Relaxed crystal structures

Ga5Si (P4/mmm), relaxed in r2SCAN:
{"group": "P4/mmm", "cell": {"a": 4.356, "c": 6.087}, "sites": [["Ga", "1a", 0, 0, 0], ["Ga", "4i", 0, 0.5, 0.2555], ["Si", "1d", 0.5, 0.5, 0.5]]}

Ga5Si (C2/m), relaxed in r2SCAN:
{"group": "C2/m", "cell": {"a": 7.301, "b": 14.29, "c": 4.345, "beta": 90.64}, "sites": [["Si", "4i", 0.1566, 0, 0.0887], ["Ga", "8j", 0.1581, 0.3294, 0.11], ["Ga", "4i", 0.3406, 0, 0.6017], ["Ga", "8j", 0.3451, 0.3405, 0.6124]]}

Ga5Si (Pmma), relaxed in r2SCAN:
{"group": "Pmma", "cell": {"a": 3.903, "b": 3.862, "c": 87.729}, "sites": [["Si", "2e", 0.25, 0, 0.0077], ["Si", "2f", 0.25, 0.5, 0.0232], ["Si", "2f", 0.75, 0.5, 0.0385], ["Si", "2e", 0.75, 0, 0.054], ["Si", "2e", 0.25, 0, 0.0693], ["Si", "2f", 0.25, 0.5, 0.0851], ["Ga", "2f", 0.75, 0.5, 0.1026], ["Ga", "2e", 0.25, 0, 0.11], ["Ga", "2f", 0.25, 0.5, 0.1359], ["Ga", "2e", 0.75, 0, 0.1309], ["Ga", "2f", 0.75, 0.5, 0.158], ["Ga", "2e", 0.25, 0, 0.1646], ["Ga", "2f", 0.25, 0.5, 0.1897], ["Ga", "2e", 0.75, 0, 0.1875], ["Ga", "2f", 0.75, 0.5, 0.213], ["Ga", "2e", 0.25, 0, 0.2177], ["Ga", "2f", 0.25, 0.5, 0.2429], ["Ga", "2e", 0.75, 0, 0.2416], ["Ga", "2f", 0.75, 0.5, 0.2665], ["Ga", "2e", 0.25, 0, 0.2724], ["Ga", "2f", 0.25, 0.5, 0.2962], ["Ga", "2e", 0.75, 0, 0.2983], ["Ga", "2f", 0.75, 0.5, 0.3232], ["Ga", "2e", 0.25, 0, 0.3239], ["Ga", "2f", 0.25, 0.5, 0.3482], ["Ga", "2e", 0.75, 0, 0.3539], ["Ga", "2f", 0.75, 0.5, 0.3795], ["Ga", "2e", 0.25, 0, 0.3773], ["Ga", "2f", 0.25, 0.5, 0.403], ["Ga", "2e", 0.75, 0, 0.4075], ["Ga", "2f", 0.75, 0.5, 0.4344], ["Ga", "2e", 0.25, 0, 0.4305], ["Ga", "2f", 0.25, 0.5, 0.4575], ["Ga", "2e", 0.75, 0, 0.4613], ["Ga", "2f", 0.75, 0.5, 0.4884], ["Ga", "2e", 0.25, 0, 0.4844]]}

Ga5Si (P-1), relaxed in r2SCAN:
{"group": "P-1", "cell": {"a": 6.448, "b": 6.357, "c": 22.97, "alpha": 93.98, "beta": 85.97, "gamma": 89.95}, "sites": [["Si", "2i", 0.0705, 0.0751, 0.042], ["Si", "2i", 0.0721, 0.4441, 0.041], ["Si", "2i", 0.4076, 0.5763, 0.0411], ["Si", "2i", 0.4086, 0.9458, 0.042], ["Ga", "2i", 0.9217, 0.9894, 0.1375], ["Ga", "2i", 0.4396, 0.4853, 0.1404], ["Ga", "2i", 0.5103, 0.079, 0.1374], ["Ga", "2i", -0.0089, 0.5847, 0.1404], ["Ga", "2i", 0.1575, 0.2624, 0.1998], ["Ga", "2i", 0.6506, 0.7654, 0.2016], ["Ga", "2i", 0.2425, 0.8384, 0.1998], ["Ga", "2i", 0.7484, 0.3361, 0.2017], ["Ga", "2i", 0.1319, 0.783, 0.3036], ["Ga", "2i", 0.6288, 0.283, 0.3046], ["Ga", "2i", 0.2168, 0.3682, 0.3036], ["Ga", "2i", 0.7194, 0.8689, 0.3046], ["Ga", "2i", 0.3646, 0.048, 0.3659], ["Ga", "2i", 0.8656, 0.5486, 0.3658], ["Ga", "2i", 0.952, 0.1355, 0.3659], ["Ga", "2i", 0.4511, 0.6348, 0.3658], ["Ga", "2i", 0.8393, 0.0732, 0.469], ["Ga", "2i", 0.3396, 0.5736, 0.469], ["Ga", "2i", 0.4269, 0.1604, 0.469], ["Ga", "2i", 0.9268, 0.6601, 0.469]]}

Ga5Si (P2/m), relaxed in r2SCAN:
{"group": "P2/m", "cell": {"a": 6.495, "b": 33.902, "c": 6.369, "beta": 91.44}, "sites": [["Si", "2m", 0.6662, 0, 0.4354], ["Si", "2m", 0.6661, 0, 0.0671], ["Si", "4o", 0.8324, 0.0565, 0.5642], ["Si", "4o", 0.831, 0.0556, 0.9346], ["Ga", "4o", 0.705, 0.1209, 0.4549], ["Ga", "4o", 0.2221, 0.1227, 0.9499], ["Ga", "4o", 0.9561, 0.1626, 0.7106], ["Ga", "4o", 0.4516, 0.1636, 0.213], ["Ga", "4o", 0.9564, 0.2325, 0.2053], ["Ga", "4o", 0.454, 0.233, 0.7051], ["Ga", "4o", 0.2046, 0.2737, 0.455], ["Ga", "4o", 0.7054, 0.2736, 0.9557], ["Ga", "4o", 0.7019, 0.3431, 0.4529], ["Ga", "4o", 0.2022, 0.3431, 0.9531], ["Ga", "4o", 0.9527, 0.3838, 0.7026], ["Ga", "4o", 0.4525, 0.3838, 0.2026], ["Ga", "4o", 0.9529, 0.4535, 0.2044], ["Ga", "4o", 0.4534, 0.4535, 0.7045], ["Ga", "2n", 0.2096, 0.5, 0.4614], ["Ga", "2n", 0.7095, 0.5, 0.9611]]}

Ga5Si (Cmce), relaxed in r2SCAN:
{"group": "Cmce", "cell": {"a": 4.3, "b": 46.063, "c": 4.671}, "sites": [["Si", "8f", 0, 0.0215, 0.1294], ["Ga", "8f", 0, 0.0689, 0.9061], ["Ga", "8f", 0, 0.1002, 0.4131], ["Ga", "8f", 0, 0.1514, 0.5821], ["Ga", "8f", 0, 0.1829, 0.0817], ["Ga", "8f", 0, 0.2344, 0.918]]}

Ga5Si (C2/c), relaxed in r2SCAN:
{"group": "C2/c", "cell": {"a": 4.568, "b": 46.337, "c": 4.305, "beta": 89.5}, "sites": [["Ga", "8f", 0.7536, 0.7757, 0.0894], ["Ga", "8f", 0.7438, 0.8093, 0.59], ["Si", "4e", 0, 0.8442, 0.25], ["Ga", "8f", 0.3355, 0.8782, 0.5074], ["Ga", "8f", 0.8375, 0.915, 0.5077], ["Si", "4e", 0, 0.4491, 0.25], ["Ga", "8f", 0.2426, 0.982, 0.6043]]}

Ga5Si (Cmce), no spin, relaxed in r2SCAN:
{"group": "Cmce", "cell": {"a": 4.299, "b": 138.118, "c": 4.681}, "sites": [["Si", "8f", 0, 0.0071, 0.1353], ["Si", "8f", 0, 0.0213, 0.8649], ["Si", "8f", 0, 0.0356, 0.1293], ["Ga", "8f", 0, 0.0514, 0.906], ["Ga", "8f", 0, 0.0619, 0.4135], ["Ga", "8f", 0, 0.079, 0.5828], ["Ga", "8f", 0, 0.0895, 0.0821], ["Ga", "8f", 0, 0.1066, 0.9177], ["Ga", "8f", 0, 0.1171, 0.4177], ["Ga", "8f", 0, 0.1343, 0.5822], ["Ga", "8f", 0, 0.1447, 0.0823], ["Ga", "8f", 0, 0.1619, 0.9177], ["Ga", "8f", 0, 0.1723, 0.4176], ["Ga", "8f", 0, 0.1895, 0.5822], ["Ga", "8f", 0, 0.2, 0.0823], ["Ga", "8f", 0, 0.2171, 0.9177], ["Ga", "8f", 0, 0.2276, 0.4177], ["Ga", "8f", 0, 0.2448, 0.5823]]}

Ga5Si (P-1), relaxed in r2SCAN:
{"group": "P-1", "cell": {"a": 6.406, "b": 6.39, "c": 28.946, "alpha": 83.66, "beta": 90.08, "gamma": 89.17}, "sites": [["Si", "2i", 0.669, 0.4338, -0.0011], ["Si", "2i", 0.6659, 0.0727, -0.0039], ["Si", "2i", 0.8265, 0.5204, 0.0672], ["Si", "2i", 0.1724, 0.4002, 0.0681], ["Si", "2i", 0.1794, 0.0352, 0.0691], ["Ga", "2i", 0.8282, 0.8947, 0.0639], ["Ga", "2i", 0.703, 0.3786, 0.1433], ["Ga", "2i", 0.2911, 0.4722, 0.1446], ["Ga", "2i", 0.2124, 0.8784, 0.148], ["Ga", "2i", 0.7718, 0.9732, 0.1445], ["Ga", "2i", 0.9519, 0.6128, 0.1946], ["Ga", "2i", 0.036, 0.192, 0.1947], ["Ga", "2i", 0.4496, 0.1172, 0.196], ["Ga", "2i", 0.544, 0.6886, 0.1954], ["Ga", "2i", 0.9545, 0.07, 0.2772], ["Ga", "2i", 0.0386, 0.6526, 0.2771], ["Ga", "2i", 0.4516, 0.5686, 0.2775], ["Ga", "2i", 0.5409, 0.1541, 0.2781], ["Ga", "2i", 0.2048, 0.2929, 0.3272], ["Ga", "2i", 0.7892, 0.3803, 0.3272], ["Ga", "2i", 0.7058, 0.7938, 0.3269], ["Ga", "2i", 0.289, 0.8788, 0.3269], ["Ga", "2i", 0.7063, 0.2523, 0.4094], ["Ga", "2i", 0.2914, 0.3382, 0.4093], ["Ga", "2i", 0.2064, 0.752, 0.4092], ["Ga", "2i", 0.7913, 0.8384, 0.4092], ["Ga", "2i", 0.9563, 0.4783, 0.4589], ["Ga", "2i", 0.0421, 0.0633, 0.4589], ["Ga", "2i", 0.4561, 0.9783, 0.4589], ["Ga", "2i", 0.5421, 0.5632, 0.4589]]}

Ga5Si (P-1), relaxed in r2SCAN:
{"group": "P-1", "cell": {"a": 6.422, "b": 9.944, "c": 23.013, "alpha": 94.91, "beta": 86.15, "gamma": 107.08}, "sites": [["Si", "2i", 0.0557, 0.9599, 0.0406], ["Si", "2i", 0.4308, 0.0537, 0.0406], ["Si", "2i", 0.5283, 0.3022, 0.0417], ["Si", "2i", 0.2186, 0.385, 0.0438], ["Si", "2i", 0.9575, 0.7117, 0.0418], ["Si", "2i", 0.2665, 0.6296, 0.0437], ["Ga", "2i", 0.0171, 0.0543, 0.1397], ["Ga", "2i", 0.6901, 0.3864, 0.1364], ["Ga", "2i", 0.387, 0.7227, 0.1396], ["Ga", "2i", 0.4354, 0.9924, 0.1398], ["Ga", "2i", 0.0657, 0.3239, 0.1396], ["Ga", "2i", 0.7634, 0.6592, 0.1364], ["Ga", "2i", 0.3481, 0.2232, 0.1998], ["Ga", "2i", 0.028, 0.5642, 0.2005], ["Ga", "2i", 0.6994, 0.8923, 0.2023], ["Ga", "2i", 0.085, 0.8437, 0.1998], ["Ga", "2i", 0.733, 0.1754, 0.2023], ["Ga", "2i", 0.4051, 0.503, 0.2005], ["Ga", "2i", 0.1734, 0.912, 0.3037], ["Ga", "2i", 0.8394, 0.246, 0.3046], ["Ga", "2i", 0.5065, 0.5784, 0.3034], ["Ga", "2i", 0.2248, 0.1895, 0.3038], ["Ga", "2i", 0.8921, 0.523, 0.3033], ["Ga", "2i", 0.5584, 0.8558, 0.3046], ["Ga", "2i", 0.495, 0.0897, 0.366], ["Ga", "2i", 0.1623, 0.4234, 0.366], ["Ga", "2i", 0.8295, 0.7562, 0.3658], ["Ga", "2i", 0.8828, 0.0325, 0.3659], ["Ga", "2i", 0.5489, 0.3661, 0.3658], ["Ga", "2i", 0.2159, 0.6989, 0.3659], ["Ga", "2i", 0.9783, 0.1065, 0.469], ["Ga", "2i", 0.6452, 0.4401, 0.469], ["Ga", "2i", 0.3126, 0.7733, 0.469], ["Ga", "2i", 0.3646, 0.0499, 0.4691], ["Ga", "2i", 0.0309, 0.383, 0.469], ["Ga", "2i", 0.6984, 0.7164, 0.4689]]}

Ga5Si (R-3m), relaxed in r2SCAN:
{"group": "R-3m", "cell": {"a": 8.107, "c": 26.844}, "sites": [["Ga", "6c", 0, 0, 0.1243], ["Ga", "18f", 0.3469, 0, 0], ["Ga", "18h", 0.1547, 0.8453, 0.5821], ["Ga", "18h", 0.1547, 0.8453, 0.7501], ["Si", "6c", 0, 0, 0.2131], ["Si", "6c", 0, 0, 0.4563]]}
